Relaxed structures: P-6m2 WC(10-10) on Fm-3m Rh(110)

6 cells of WC(10-10) on 5 of Rh(110), with [1-21-6] along [1-11]; the film is strained by +4.0% and −0.9% in the plane and −0.9% along its normal. The learned potential PET-MAD placed the film on the substrate, for up to three pairs of terminations. DFT then relaxed up to 6 Å on each side of the interface, with the rest of the substrate held and the rest of the film rigid, and the same atoms of each slab alone.

The interface (30 C, 45 Rh and 30 W atoms), relaxed in r2SCAN+rVV10:
105
Lattice="-5.3662 3.7945 0 -2.6831 -7.589 0 0 0 36" pbc="T T F"
Rh -8.044 -3.797 6.534
Rh -5.361 -3.797 6.534
Rh -2.678 -3.797 6.534
Rh -5.361 -0.003 6.534
Rh -2.678 -0.003 6.534
Rh -4.023 -5.692 7.737
Rh -6.706 -1.897 7.737
Rh -4.023 -1.897 7.737
Rh -1.34 -1.897 7.737
Rh -4.023 1.897 7.737
Rh -8.047 -3.793 9.097
Rh -5.364 -3.793 9.097
Rh -2.681 -3.793 9.097
Rh -5.364 0.001 9.097
Rh -2.681 0.001 9.097
Rh -4.024 -5.692 10.467
Rh -6.707 -1.897 10.467
Rh -4.024 -1.897 10.467
Rh -1.341 -1.897 10.467
Rh -4.024 1.897 10.467
Rh -5.366 -3.795 11.763
Rh -2.683 -3.795 11.763
Rh -5.366 0 11.763
Rh -2.683 0 11.763
Rh 0 0 11.763
Rh -4.021 -5.689 13.124
Rh -6.708 -1.905 13.118
Rh -4.024 -1.897 13.115
Rh -1.339 -1.89 13.119
Rh -4.028 1.894 13.125
Rh -5.362 -3.794 14.438
Rh -2.685 0 14.442
Rh -2.682 -7.588 14.487
Rh -2.679 -3.797 14.452
Rh -5.368 0.001 14.459
Rh -4.026 -5.669 15.8
Rh -6.731 -1.904 15.778
Rh -4.019 -1.903 15.762
Rh -1.316 -1.892 15.777
Rh -4.022 1.886 15.801
Rh -5.387 -3.796 17.08
Rh -2.635 -3.632 17.103
Rh -5.395 -0.183 17.119
Rh -2.663 0.014 17.076
Rh -0.011 -0.003 17.215
C -3.347 -6.374 18.835
C -2.086 -2.586 18.835
C -6.032 -1.202 18.838
C -4.765 2.585 18.842
C -4.703 -3.807 18.896
C -3.427 0.019 18.868
W -2.718 1.9 19.532
W -2.705 -4.434 19.6
W -6.737 -3.149 19.562
W -4.059 -1.893 19.557
W -1.376 -0.639 19.556
W -5.414 0.648 19.604
C -6.07 -4.424 21.232
C -3.394 -3.156 21.25
C -4.723 -0.633 21.247
C -2.048 0.635 21.226
C -2.03 -5.696 21.252
C -0.722 -1.886 21.253
W -4.064 -5.061 22.068
W -1.376 -3.791 22.081
W -5.394 -2.525 22.075
W -2.723 -1.262 22.074
W -0.035 0.003 22.071
W -4.054 1.272 22.067
C -3.387 -6.321 23.743
C -4.729 -3.792 23.743
C -2.046 -2.527 23.743
C -6.07 -1.262 23.743
C -3.387 0.003 23.743
C -4.729 2.533 23.743
W -2.719 -4.423 24.57
W -6.744 -3.158 24.57
W -4.061 -1.893 24.57
W -1.377 -0.628 24.57
W -5.402 0.636 24.57
W -2.719 1.901 24.57
C -2.049 -5.688 26.229
C -6.074 -4.423 26.229
C -3.391 -3.158 26.229
C -0.707 -1.894 26.229
C -4.732 -0.629 26.229
C -2.049 0.636 26.229
W -4.061 -5.055 27.078
W -1.378 -3.79 27.078
W -5.403 -2.526 27.078
W -2.72 -1.261 27.078
W -0.037 0.004 27.078
W -4.061 1.269 27.078
C -3.394 -6.323 28.778
C -4.736 -3.793 28.778
C -2.053 -2.528 28.778
C -6.077 -1.263 28.778
C -3.394 0.001 28.778
C -4.736 2.531 28.778
W -2.722 -4.426 29.472
W -6.747 -3.161 29.472
W -4.064 -1.896 29.472
W -1.381 -0.631 29.472
W -5.405 0.634 29.472
W -2.722 1.899 29.472

The strained slab of P-6m2 WC(10-10) alone (30 C and 30 W atoms), relaxed in r2SCAN+rVV10:
60
Lattice="-5.3662 3.7945 0 -2.6831 -7.589 0 0 0 24" pbc="T T F"
C -3.386 -6.32 6.74
C -4.728 -3.791 6.74
C -2.045 -2.526 6.741
C -6.069 -1.261 6.74
C -3.386 0.004 6.741
C -4.728 2.534 6.74
W -2.716 -4.423 7.334
W -6.74 -3.158 7.334
W -4.057 -1.893 7.334
W -1.374 -0.629 7.334
W -5.399 0.636 7.334
W -2.716 1.901 7.334
C -2.045 -5.688 9.033
C -6.069 -4.423 9.033
C -3.386 -3.158 9.034
C -0.703 -1.893 9.034
C -4.728 -0.629 9.034
C -2.045 0.636 9.034
W -4.057 -5.055 9.851
W -1.374 -3.791 9.851
W -5.398 -2.526 9.851
W -2.715 -1.261 9.851
W -0.032 0.004 9.851
W -4.057 1.269 9.851
C -3.385 -6.321 11.519
C -4.727 -3.791 11.519
C -2.043 -2.526 11.519
C -6.068 -1.261 11.519
C -3.385 0.004 11.519
C -4.727 2.533 11.519
W -2.717 -4.422 12.346
W -6.742 -3.157 12.346
W -4.059 -1.893 12.346
W -1.375 -0.628 12.346
W -5.4 0.637 12.346
W -2.717 1.902 12.346
C -2.047 -5.687 14.006
C -6.072 -4.423 14.006
C -3.389 -3.158 14.006
C -0.705 -1.893 14.006
C -4.73 -0.628 14.006
C -2.047 0.637 14.006
W -4.059 -5.054 14.854
W -1.376 -3.79 14.854
W -5.401 -2.525 14.854
W -2.718 -1.26 14.854
W -0.035 0.005 14.854
W -4.059 1.27 14.854
C -3.392 -6.322 16.555
C -4.734 -3.792 16.555
C -2.05 -2.528 16.555
C -6.075 -1.263 16.555
C -3.392 0.002 16.555
C -4.734 2.532 16.555
W -2.72 -4.425 17.248
W -6.745 -3.16 17.248
W -4.062 -1.895 17.248
W -1.379 -0.631 17.248
W -5.403 0.634 17.248
W -2.72 1.899 17.248
